Relaxed surfaces of Co3Ge2 (R-3m)

Miller indices refer to the conventional cell with roughly a = 5.0 Å, c = 17.9 Å. A slab's termination, or an adsorbate's site, needn't be the most stable one. Unless it was free, the lattice is the bulk crystal's, which may come from another functional.

A (0001) slab (12 Co and 8 Ge atoms, net moment 3 μB), relaxed in r2SCAN with the first 6 atoms held:
20
Lattice="4.9431 0 0 -2.4715 4.2808 0 0 0 24.3748" pbc="T T F"
Ge 2.472 1.427 11.003
Co 0 1.417 11.232
Co -1.244 3.572 11.232
Co 1.244 3.572 11.232
Ge 0 2.854 13.143
Ge 0 0 13.19
Ge 0 0 7.031
Ge 2.472 1.427 7.004
Co 1.228 0.709 9
Co 3.715 0.709 9
Co 2.472 2.863 9
Ge 0 2.854 9.169
Co 0 1.417 15.131
Co -1.245 3.572 15.131
Co 1.245 3.572 15.131
Ge 2.472 1.427 15.191
Co -1.213 2.153 17.243
Co 1.213 2.153 17.243
Co 0 4.255 17.243
Ge 0 0 17.411

A (10-11) slab (36 Co and 24 Ge atoms), relaxed in r2SCAN:
60
Lattice="4.9431 0 0 0 12.5927 0 0 0 25.6329" pbc="T T F"
Ge 2.472 4.064 6.979
Ge 0 10.36 6.979
Co 0 4.21 7.166
Co 2.472 10.506 7.166
Ge 2.472 0.31 7.847
Ge 0 6.606 7.847
Co 1.23 2.37 8.187
Co 3.713 2.37 8.187
Co 1.242 8.667 8.187
Co 3.701 8.667 8.187
Co 1.237 4.841 9.08
Co 3.706 4.841 9.08
Co 1.234 11.137 9.08
Co 3.709 11.137 9.08
Ge 0 0.586 9.243
Ge 2.472 6.882 9.243
Co 0 2.816 10.265
Ge 2.472 3.057 10.272
Co 2.472 9.113 10.265
Ge 0 9.353 10.272
Ge 0 5.153 11.211
Co 2.472 5.399 11.167
Ge 2.472 11.45 11.211
Co 0 11.696 11.167
Ge 0 1.309 12.109
Ge 2.472 7.605 12.109
Co 1.239 3.344 12.388
Co 3.704 3.344 12.388
Co 1.232 9.64 12.388
Co 3.711 9.64 12.388
Co 1.239 5.863 13.245
Co 3.704 5.863 13.245
Co 1.232 12.159 13.245
Co 3.711 12.159 13.245
Ge 2.472 1.602 13.524
Ge 0 7.898 13.524
Ge 0 4.053 14.422
Ge 2.472 10.35 14.422
Co 2.472 3.807 14.466
Co 0 10.104 14.466
Co 2.472 0.094 15.368
Ge 2.472 6.15 15.361
Co 0 6.391 15.368
Ge 0 12.446 15.361
Ge 2.472 2.324 16.39
Ge 0 8.621 16.39
Co 1.237 4.366 16.553
Co 3.706 4.366 16.553
Co 1.234 10.662 16.553
Co 3.709 10.662 16.553
Co 1.242 0.54 17.446
Co 3.701 0.54 17.446
Co 1.23 6.837 17.446
Co 3.713 6.837 17.446
Ge 0 2.601 17.786
Ge 2.472 8.897 17.786
Co 0 4.997 18.467
Co 2.472 11.294 18.467
Ge 2.472 5.143 18.654
Ge 0 11.439 18.654

A (01-12) slab (36 Co and 24 Ge atoms), relaxed in r2SCAN:
60
Lattice="4.9431 0 0 0 13.5281 0 0 0 24.0491" pbc="T T F"
Ge 2.472 3.817 7.047
Ge 2.472 10.581 7.047
Co 0 3.646 7.076
Co 0 10.41 7.076
Ge 0 1.249 7.394
Co 1.195 5.906 7.391
Co 3.748 5.906 7.391
Ge 0 8.013 7.394
Co 1.195 12.67 7.391
Co 3.748 12.67 7.391
Ge 2.472 0.648 8.709
Ge 2.472 7.412 8.709
Co 1.238 2.687 8.953
Co 3.705 2.687 8.953
Co 1.238 9.451 8.953
Co 3.705 9.451 8.953
Ge 0 4.812 9.252
Co 2.472 5.014 9.285
Ge 0 11.576 9.252
Co 2.472 11.778 9.285
Co 2.472 1.768 10.858
Co 2.472 8.532 10.858
Ge 0 1.966 10.98
Ge 0 8.73 10.98
Co 1.247 4.106 11.234
Co 3.696 4.106 11.234
Co 1.247 10.87 11.234
Co 3.696 10.87 11.234
Ge 2.472 6.193 11.36
Ge 2.472 12.957 11.36
Ge 0 5.528 12.689
Ge 0 12.293 12.689
Co 1.224 0.852 12.815
Co 3.719 0.852 12.815
Co 1.224 7.616 12.815
Co 3.719 7.616 12.815
Ge 2.472 2.992 13.069
Ge 2.472 9.756 13.069
Co 0 3.19 13.191
Co 0 9.954 13.191
Ge 2.472 0.146 14.797
Co 0 6.708 14.764
Ge 2.472 6.91 14.797
Co 0 13.472 14.764
Co 1.234 2.271 15.096
Co 3.709 2.271 15.096
Co 1.234 9.035 15.096
Co 3.709 9.035 15.096
Ge 0 4.31 15.34
Ge 0 11.074 15.34
Ge 2.472 3.709 16.655
Co 1.277 5.816 16.658
Co 3.666 5.816 16.658
Ge 2.472 10.473 16.655
Co 1.277 12.58 16.658
Co 3.666 12.58 16.658
Ge 0 1.141 17.002
Co 2.472 1.311 16.973
Ge 0 7.905 17.002
Co 2.472 8.075 16.973

A (02-21) slab (36 Co and 24 Ge atoms, net moment 1.7 μB), relaxed in r2SCAN:
60
Lattice="4.9431 0 0 -2.4715 12.3477 0 0 0 26.0622" pbc="T T F"
Ge 2.472 6.281 7.102
Ge 2.472 10.138 7.334
Co 0 10.181 7.527
Co 1.267 4.269 7.572
Co 3.676 4.269 7.572
Co 2.472 2.043 7.937
Ge 0 2.189 7.886
Co -1.237 8.153 7.956
Co 1.237 8.153 7.956
Ge 0 6.123 8.342
Ge 0 12.21 8.933
Co 0 4.021 9.643
Co -1.231 10.165 9.578
Co 1.231 10.165 9.578
Ge 2.472 3.794 9.66
Co 1.232 1.67 10.032
Co 3.712 1.67 10.032
Co 0 7.841 10.047
Ge 2.472 8.085 10.133
Ge 2.472 11.998 10.467
Ge 0 5.782 11.263
Ge 0 9.713 11.701
Co 1.226 3.755 11.767
Co 3.717 3.755 11.767
Co 2.472 9.955 11.753
Co 0 1.425 12.143
Ge 2.472 1.648 12.19
Co -1.239 7.601 12.208
Co 1.239 7.601 12.208
Ge 2.472 5.567 12.699
Ge 2.472 11.718 13.363
Ge 0 3.289 13.872
Co 2.472 3.512 13.919
Co -1.239 9.684 13.854
Co 1.239 9.684 13.854
Co 1.246 1.182 14.296
Co 3.697 1.182 14.296
Co 2.472 7.33 14.309
Ge 0 7.572 14.362
Ge 0 11.503 14.8
Ge 2.472 5.287 15.595
Ge 2.472 9.2 15.929
Co 1.24 3.267 16.03
Co 3.703 3.267 16.03
Co 0 9.444 16.016
Co 2.472 0.916 16.419
Ge 0 1.143 16.402
Co -1.231 7.119 16.484
Co 1.231 7.119 16.484
Ge 0 5.075 17.129
Ge 0 11.162 17.72
Co 0 2.894 18.125
Co -1.237 9.132 18.107
Co 1.237 9.132 18.107
Ge 2.472 2.748 18.176
Co 1.204 0.668 18.49
Co 3.739 0.668 18.49
Co 0 7.104 18.535
Ge 2.472 7.146 18.729
Ge 2.472 11.004 18.96
